Relaxed surfaces of Sr2Pd2Sn (C2/c)

Miller indices refer to the conventional cell with roughly a = 10.3 Å, b = 5.9 Å, c = 8.5 Å, beta = 103.2°. A slab's termination, or an adsorbate's site, needn't be the most stable one. Unless it was free, the lattice is the bulk crystal's, which may come from another functional.

A (110) slab (12 Pd, 6 Sn and 12 Sr atoms), relaxed in r2SCAN+rVV10:
30
Lattice="5.9274 0 0 -1.6611 8.2894 0 0 0 30.6481" pbc="T T F"
Sr 1.543 1.214 7.853
Pd 2.854 3.818 9.046
Sr -0.223 5.198 8.959
Sn 4.453 1.78 9.549
Pd -1.587 7.948 10.13
Pd 1.222 7.945 10.175
Sn 2.775 5.826 10.764
Sr 1.452 2.469 11.344
Pd 4.404 3.688 11.593
Sr -0.214 6.453 12.671
Sr 4.442 0.601 12.812
Pd -0.14 3.417 13.994
Sr 2.78 4.607 14.247
Sn 1.438 1.242 14.643
Pd 1.359 7.391 15.311
Pd 4.16 7.397 15.337
Sn -0.185 5.256 16.005
Sr 4.4 1.891 16.401
Pd 1.393 3.081 16.654
Sr 2.738 5.896 17.836
Sr 1.467 0.045 17.977
Pd 2.776 2.81 19.055
Sr -0.2 4.029 19.304
Sn 4.405 0.672 19.884
Pd 1.178 6.839 20.518
Pd 4.297 6.842 20.473
Sn 2.727 4.718 21.099
Pd 4.326 2.68 21.602
Sr 1.476 1.3 21.689
Sr -0.291 5.284 22.795

A (11-3) slab (20 Pd, 10 Sn and 20 Sr atoms), relaxed in r2SCAN+rVV10:
50
Lattice="5.9274 0 0 1.2527 16.6449 0 0 0 26.7502" pbc="T T F"
Sr 5.847 3.276 7.82
Pd 1.518 0.522 8.107
Sn 2.883 5.198 8.055
Sr 5.75 7.285 8.061
Sr 5.682 12.412 8.246
Pd 1.427 9.843 8.567
Pd 4.115 9.837 8.551
Sn 2.634 14.522 8.563
Sr 5.66 16.373 8.629
Pd 2.931 2.677 8.904
Pd 4.481 5.033 10.238
Sr 2.787 7.785 10.469
Sn 5.73 9.701 10.643
Sr 2.736 11.645 10.649
Pd 4.278 14.333 10.74
Pd 1.111 14.349 10.805
Sr 1.471 0.5 11.023
Sn 4.46 2.441 11.099
Sr 1.499 4.297 11.219
Pd 5.811 7.118 11.465
Pd 1.426 9.478 12.813
Sr 5.71 12.324 12.972
Sn 2.768 14.22 13.01
Sr 5.669 16.136 13.181
Pd 2.881 2.256 13.345
Pd 5.993 2.213 13.405
Sr 4.458 4.978 13.569
Sn 1.432 6.894 13.74
Sr 4.417 8.791 13.778
Pd 2.774 11.636 13.937
Pd 4.316 13.996 15.286
Sr 1.448 0.173 15.531
Sn 4.414 2.029 15.651
Sr 1.476 3.969 15.727
Pd 3.088 6.766 15.945
Pd 5.849 6.781 16.01
Sr 1.464 9.469 16.101
Sn 4.397 11.413 16.107
Sr 1.412 13.33 16.282
Pd 5.647 16.081 16.512
Pd 5.943 1.793 17.846
Sr 4.467 4.741 18.121
Sn 1.566 6.593 18.187
Pd 2.773 11.272 18.183
Pd 6.012 11.278 18.199
Sr 4.445 8.703 18.504
Pd 1.429 3.947 18.644
Sr 4.377 13.83 18.69
Sn 1.316 15.917 18.696
Sr 3.028 1.194 18.93

A (101) slab (16 Pd, 8 Sn and 16 Sr atoms), relaxed in r2SCAN+rVV10:
40
Lattice="5.9441 0 0 0 14.6991 0 0 0 25.4022" pbc="T T F"
Sr 2.278 2.431 8.021
Sr 0.694 9.78 8.021
Pd 3.839 5.104 8.13
Pd 5.077 12.454 8.13
Sn 5.263 0.422 8.386
Sn 3.653 7.772 8.386
Sr 0.782 5.913 8.669
Sr 2.19 13.263 8.669
Pd 5.279 2.99 9.08
Pd 3.637 10.339 9.08
Pd 0.909 0.866 10.564
Pd 2.063 8.215 10.564
Sr 3.78 5.432 11.035
Sr 5.136 12.782 11.035
Sn 0.805 3.526 11.253
Sn 2.167 10.875 11.253
Sr 3.846 1.628 11.52
Sr 5.07 8.978 11.52
Pd 0.766 6.184 11.948
Pd 2.206 13.533 11.948
Pd 5.178 3.926 13.454
Pd 3.738 11.275 13.454
Sr 0.874 1.132 13.882
Sr 2.098 8.481 13.882
Sn 5.139 6.584 14.149
Sn 3.777 13.933 14.149
Sr 2.164 4.677 14.367
Sr 0.808 12.027 14.367
Pd 3.881 1.894 14.838
Pd 5.035 9.244 14.838
Pd 0.665 7.12 16.322
Pd 2.307 14.469 16.322
Sr 5.162 4.196 16.733
Sr 3.754 11.546 16.733
Sn 2.291 2.338 17.016
Sn 0.681 9.687 17.016
Pd 2.105 5.005 17.272
Pd 0.867 12.355 17.272
Sr 5.25 0.329 17.381
Sr 3.666 7.679 17.381

A (31-2) slab (16 Pd, 8 Sn and 16 Sr atoms), relaxed in r2SCAN+rVV10:
40
Lattice="9.3229 0 0 1.0773 10.2292 0 0 0 24.8368" pbc="T T F"
Sr 5.868 4.815 7.614
Sn 4.855 1.61 8.124
Pd 2.995 6.038 8.263
Sr 1.23 1.282 8.382
Pd 8.044 7.302 8.539
Sr 4.923 8.475 8.456
Pd 7.387 2.424 8.789
Sn 1.384 8.11 8.778
Sr 9.609 4.846 9.087
Pd 3.352 3.524 9.16
Sr 8.045 9.926 10.108
Pd 3.77 0.785 10.461
Sn 6.904 6.596 10.77
Pd 8.964 2.217 10.999
Sr 5.787 3.247 11.175
Sr 3.314 6.163 11.161
Pd 9.567 7.282 11.156
Sn 2.229 2.79 11.483
Pd 5.327 8.599 11.711
Sr 2.201 9.732 11.874
Sr 8.909 4.679 12.963
Pd 5.783 5.812 13.125
Sn 7.803 1.393 13.354
Sr 4.245 0.935 13.662
Pd 1.543 7.13 13.681
Sr 7.795 8.248 13.676
Pd 1.068 1.966 13.838
Sn 4.206 7.816 14.067
Pd 6.263 3.397 14.376
Sr 3.064 4.485 14.729
Pd 6.681 0.658 15.677
Sr 1.501 9.566 15.75
Pd 2.645 1.759 16.048
Sn 9.726 6.301 16.058
Pd 3.066 7.11 16.298
Sr 6.187 5.936 16.38
Sr 8.803 2.9 16.455
Pd 8.115 8.374 16.574
Sn 5.177 2.572 16.713
Sr 5.242 9.597 17.223

A (11-1) slab (12 Pd, 6 Sn and 12 Sr atoms), relaxed in r2SCAN+rVV10:
30
Lattice="5.9274 0 0 1.286 9.2338 0 0 0 28.1087" pbc="T T F"
Sn 1.413 0.1 7.793
Sr 2.667 5.918 7.784
Sr 4.401 1.578 8.51
Pd 1.552 2.684 8.589
Pd 4.313 7.947 9.449
Pd 1.152 7.955 9.5
Sr 5.762 5.006 10.132
Pd 2.909 4.031 10.489
Sr 1.477 1.052 11.125
Sn 2.788 6.633 11.227
Sn 4.429 2.57 12.251
Sr 5.704 8.184 12.39
Pd 4.388 5.22 12.984
Sr 1.475 4.075 13.409
Pd 2.894 1.184 14.044
Pd 5.981 1.144 14.064
Sr 2.758 7.487 14.699
Pd 5.773 6.342 15.124
Sr 4.456 3.378 15.718
Sn 5.732 8.992 15.858
Sn 1.445 4.929 16.881
Sr 1.47 1.276 16.983
Pd 1.325 7.531 17.62
Sr 4.398 6.556 17.977
Pd 3.081 3.607 18.609
Pd 5.847 3.615 18.66
Pd 2.681 8.878 19.52
Sr 4.474 0.751 19.599
Sn 1.534 2.228 20.315
Sr 1.566 5.644 20.325

A (100) slab (12 Pd, 6 Sn and 12 Sr atoms), relaxed in r2SCAN+rVV10:
30
Lattice="5.9441 0 0 0 8.4542 0 0 0 28.3663" pbc="T T F"
Sr 0.967 1.047 7.524
Sr 4.977 5.274 7.524
Pd 3.814 2.23 8.076
Pd 2.13 6.457 8.076
Sn 2.163 4.031 9.131
Sn 3.781 8.258 9.131
Pd 2.125 1.585 10.5
Pd 3.819 5.812 10.5
Sr 5.121 2.844 10.657
Sr 0.823 7.071 10.657
Sr 2.135 4.059 12.68
Sr 3.809 8.286 12.68
Pd 0.781 1.051 12.886
Pd 5.163 5.278 12.886
Sn 5.13 2.847 14.183
Sn 0.815 7.074 14.183
Pd 5.163 0.416 15.48
Pd 0.781 4.643 15.48
Sr 2.135 1.635 15.686
Sr 3.809 5.862 15.686
Sr 5.121 2.85 17.709
Sr 0.823 7.077 17.709
Pd 2.125 4.109 17.866
Pd 3.819 8.336 17.866
Sn 2.163 1.662 19.235
Sn 3.781 5.889 19.235
Pd 3.814 3.464 20.29
Pd 2.13 7.691 20.29
Sr 4.977 0.419 20.842
Sr 0.967 4.646 20.842

A (021) slab (16 Pd, 8 Sn and 16 Sr atoms), relaxed in r2SCAN+rVV10:
40
Lattice="9.3229 0 0 -3.5301 9.6304 0 0 0 25.2822" pbc="T T F"
Sr -1.499 8.749 7.926
Pd -1.143 3.785 7.961
Pd 4.521 1.163 8.183
Sr 3.808 6.573 8.178
Sn 5.577 3.642 8.513
Sn 0.249 5.955 8.484
Sr 2.082 3.06 8.602
Sr 7.502 0.812 8.707
Pd 6.854 6.023 9.147
Pd 1.39 8.276 9.139
Pd 5.569 8.199 10.319
Pd 1.848 5.649 10.64
Sr -0.926 3.796 10.908
Sn 0.973 0.854 11.105
Sr 4.559 1.383 11.095
Sn 3.012 8.067 11.254
Sr -0.668 7.582 11.44
Sr 4.898 5.148 11.616
Pd 7.67 0.844 11.939
Pd 2.183 3.206 11.911
Pd 6.368 2.929 13.343
Pd 2.532 0.568 13.371
Sr 5.61 8.255 13.666
Sr 1.854 5.822 13.842
Sn -1.827 5.336 14.028
Sr 0.157 2.39 14.188
Sn 3.742 2.92 14.177
Sr 2.111 9.608 14.374
Pd -0.663 7.754 14.642
Pd 4.939 5.205 14.963
Pd -0.205 5.127 16.143
Pd 3.654 7.381 16.136
Sr 6.537 2.961 16.575
Sr 2.633 0.713 16.68
Sn 8.462 0.131 16.769
Sn 0.936 7.449 16.798
Pd 0.195 2.611 17.099
Sr 6.7 6.831 17.105
Pd 2.329 9.619 17.321
Sr 2.684 4.655 17.356

A (011) slab (20 Pd, 10 Sn and 20 Sr atoms), relaxed in r2SCAN+rVV10:
50
Lattice="10.257 0 0 -1.9199 10.1548 0 0 0 27.3873" pbc="T T F"
Sr 1.464 1.557 7.773
Sn 4.793 2.233 8.348
Pd 0.449 4.539 8.696
Pd 1.693 9.984 8.705
Sr 8.121 3.02 8.796
Sr 5.38 5.639 8.986
Sn 8.77 6.308 9.42
Pd 2.932 3.788 9.489
Pd -0.674 8.865 9.499
Sr 1.834 6.993 9.87
Sr 4.516 9.897 10.026
Sn 9.759 0.4 10.576
Pd 6.968 7.938 10.625
Pd 5.617 2.943 10.821
Sr 2.942 1.13 11.219
Sr 0.299 3.865 11.549
Pd 4.482 7.16 11.712
Pd 7.996 2.075 11.877
Sn 3.708 4.585 11.912
Sr 7.118 5.276 12.438
Sr -0.678 8.18 12.476
Sn 2.746 8.8 13.005
Pd 0.353 1.135 13.116
Pd 1.851 6.215 13.096
Sr 6.106 9.476 13.442
Sr 5.439 2.135 13.946
Pd 2.856 0.321 14.271
Pd -0.562 5.397 14.291
Sn 8.8 2.812 14.382
Sr 1.967 3.431 14.911
Sr 4.428 6.336 14.949
Sn 7.838 7.026 15.475
Pd 3.549 9.536 15.511
Pd 7.064 4.451 15.675
Sr 0.989 7.747 15.838
Sr 0.267 0.326 16.168
Pd 5.928 8.668 16.566
Sn 3.707 1.056 16.811
Pd 4.578 3.673 16.762
Sr 7.03 1.715 17.361
Sr -0.545 4.618 17.517
Pd 1.963 2.746 17.888
Pd 8.614 7.823 17.898
Sn 2.776 5.303 17.967
Sr 6.166 5.972 18.401
Sr 3.424 8.591 18.592
Pd 9.853 1.627 18.683
Pd 0.84 7.072 18.692
Sn 6.753 9.379 19.039
Sr -0.175 10.054 19.614

A (111) slab (12 Pd, 6 Sn and 12 Sr atoms), relaxed in r2SCAN+rVV10:
30
Lattice="5.9274 0 0 1.3193 10.2501 0 0 0 27.285" pbc="T T F"
Sr 1.162 1.039 7.778
Sr 5.716 8.13 8.147
Pd 4.187 1.218 8.763
Sn 2.92 3.587 8.989
Pd 1.294 5.681 9.523
Pd 4.349 5.767 9.564
Sn 2.755 7.879 9.97
Pd 7.13 10.011 10.43
Sr 5.748 3.168 10.852
Sr 2.777 0.728 11.341
Sr 5.732 7.516 11.862
Sr 2.785 5.168 12.223
Pd 2.716 8.439 12.683
Sn 5.739 0.402 13.106
Pd 1.34 2.598 13.633
Pd 4.179 2.586 13.652
Sn 5.708 4.782 14.179
Pd 4.123 6.994 14.602
Sr 2.734 0.016 15.062
Sr 1.106 7.918 15.423
Sr 2.742 4.456 15.944
Sr 5.699 2.016 16.433
Pd 5.635 5.423 16.855
Sn 4.083 7.555 17.315
Pd 2.49 9.667 17.721
Pd 5.544 9.753 17.762
Sn 2.599 1.596 18.296
Pd 1.332 3.965 18.522
Sr 1.123 7.303 19.138
Sr 4.357 4.144 19.507

A (31-1) slab (16 Pd, 8 Sn and 16 Sr atoms), relaxed in r2SCAN+rVV10:
40
Lattice="9.3229 0 0 4.7155 9.1962 0 0 0 26.9448" pbc="T T F"
Pd 4.541 0.018 8
Sr 7.459 0.626 8.527
Sr 4.34 3.054 8.649
Pd 6.283 5.466 8.737
Sr 9.617 6.16 8.827
Sn 3.825 6.467 8.838
Sr 6.551 8.553 9.402
Sn 10.196 2.769 9.475
Pd 7.684 3.479 9.806
Pd 4.869 0.069 10.566
Pd 2.513 4.695 10.565
Pd 9.059 1.138 11.321
Sn 6.475 1.949 11.646
Sr 5.636 5.397 11.583
Sr 11.962 7.688 11.789
Sr 2.883 1.906 12.142
Sn 8.38 7.661 12.337
Sr 9.189 4.225 12.441
Pd 5.769 8.347 12.702
Pd 2.961 4.898 13.431
Pd 5.284 0.347 13.514
Pd 7.192 6.094 14.242
Sr 8.379 1.019 14.504
Sn 4.581 6.78 14.608
Sr 5.363 3.339 14.803
Sr 10.322 6.753 15.156
Sn 1.77 3.295 15.299
Sr 7.325 9.044 15.362
Pd 8.51 4.106 15.623
Pd 5.733 0.55 16.38
Pd 3.377 5.176 16.379
Pd 9.884 1.766 17.139
Sn 7.372 2.476 17.47
Sr 6.41 5.888 17.543
Sn 9.136 7.974 18.106
Sr 12.667 8.281 18.118
Pd 6.679 8.975 18.208
Sr 3.906 2.19 18.296
Sr 10.11 4.619 18.418
Pd 3.705 5.227 18.945

A (311) slab (16 Pd, 8 Sn and 16 Sr atoms), relaxed in r2SCAN+rVV10:
40
Lattice="10.3347 0 0 -4.1754 9.4002 0 0 0 24.5117" pbc="T T F"
Sr 3.096 7.737 7.661
Pd 8.427 3.311 7.943
Sn 6.52 1.538 8.187
Sr -2.732 8.817 8.198
Sr 5.781 4.945 8.439
Pd 2.46 4.53 8.468
Sn 0.522 2.638 8.682
Pd 0.481 9.09 8.759
Sr -0.178 5.933 8.928
Pd 8.957 0.643 9.028
Pd 5.127 7.562 10.148
Sr 3.732 2.274 10.188
Sn 3.102 5.773 10.648
Sr 8.17 3.213 10.903
Pd -0.978 8.494 10.943
Pd 1.053 3.86 11.065
Sn -2.906 6.658 11.216
Sr 2.322 9.17 11.153
Pd 5.472 4.768 11.604
Sr 0.512 0.681 11.671
Sr 0.323 6.397 12.841
Pd 5.697 2.31 12.908
Sn 3.742 0.419 13.295
Pd -0.218 3.217 13.446
Sr 4.672 7.307 13.359
Sr 3 3.865 13.609
Pd -2.362 7.983 13.569
Sn 8.068 1.304 13.864
Sr 7.438 4.803 14.324
Pd 1.867 8.915 14.364
Pd 2.212 6.434 15.484
Sr 1.013 1.144 15.583
Sn 0.313 4.439 15.829
Pd 6.513 7.388 15.753
Pd 8.709 2.547 16.044
Sr 5.389 2.132 16.073
Sn 4.65 5.539 16.324
Sr -0.608 7.66 16.314
Pd 2.742 3.767 16.569
Sr 3.898 8.741 16.851

A (312) slab (20 Pd, 10 Sn and 20 Sr atoms), relaxed in r2SCAN+rVV10:
50
Lattice="10.2858 0 0 -0.938 11.1991 0 0 0 25.8526" pbc="T T F"
Sr 8.251 10.546 7.776
Sr 4.892 5.54 8.262
Pd 1.05 1.3 8.41
Sn 1.268 10.05 8.364
Pd 2.225 7.544 8.67
Sn 8.124 4.98 8.885
Pd 7.194 7.532 8.89
Sr 4.573 9.309 8.9
Pd 8.998 2.497 9.133
Sr 1.24 4.404 9.287
Sr 3.806 1.496 9.843
Pd 6.323 3.453 10.17
Sn 7.285 0.921 10.379
Sr -0.38 7.656 10.37
Pd 7.219 9.587 10.671
Pd 2.216 9.687 10.916
Sr 0.436 0.275 11.08
Sn 3.045 6.989 11.066
Pd 3.9 4.418 11.172
Sr 6.507 6.425 11.637
Sr 8.988 3.536 12.061
Pd 1.196 5.516 12.391
Sn 2.153 2.962 12.66
Sr 4.809 9.708 12.741
Pd 3.115 0.395 12.918
Pd 8.167 0.46 12.934
Sr 5.535 2.346 13.111
Sn 8.191 9.092 13.193
Pd 9.147 6.538 13.462
Sr 1.356 8.518 13.791
Sr 3.836 5.63 14.216
Pd 6.443 7.636 14.681
Sr 0.56 0.58 14.773
Sn 7.299 5.065 14.786
Pd 8.127 2.367 14.936
Pd 3.125 2.467 15.182
Sr 0.437 4.398 15.482
Sn 3.059 11.133 15.473
Pd 4.02 8.601 15.682
Sr 6.538 10.558 16.009
Sr 9.103 7.651 16.565
Pd 1.345 9.557 16.72
Sr 5.77 2.745 16.952
Pd 3.15 4.522 16.963
Sn 2.22 7.074 16.968
Pd 8.119 4.51 17.183
Pd 9.294 10.754 17.442
Sn 9.075 2.004 17.488
Sr 5.451 6.514 17.59
Sr 2.092 1.508 18.077
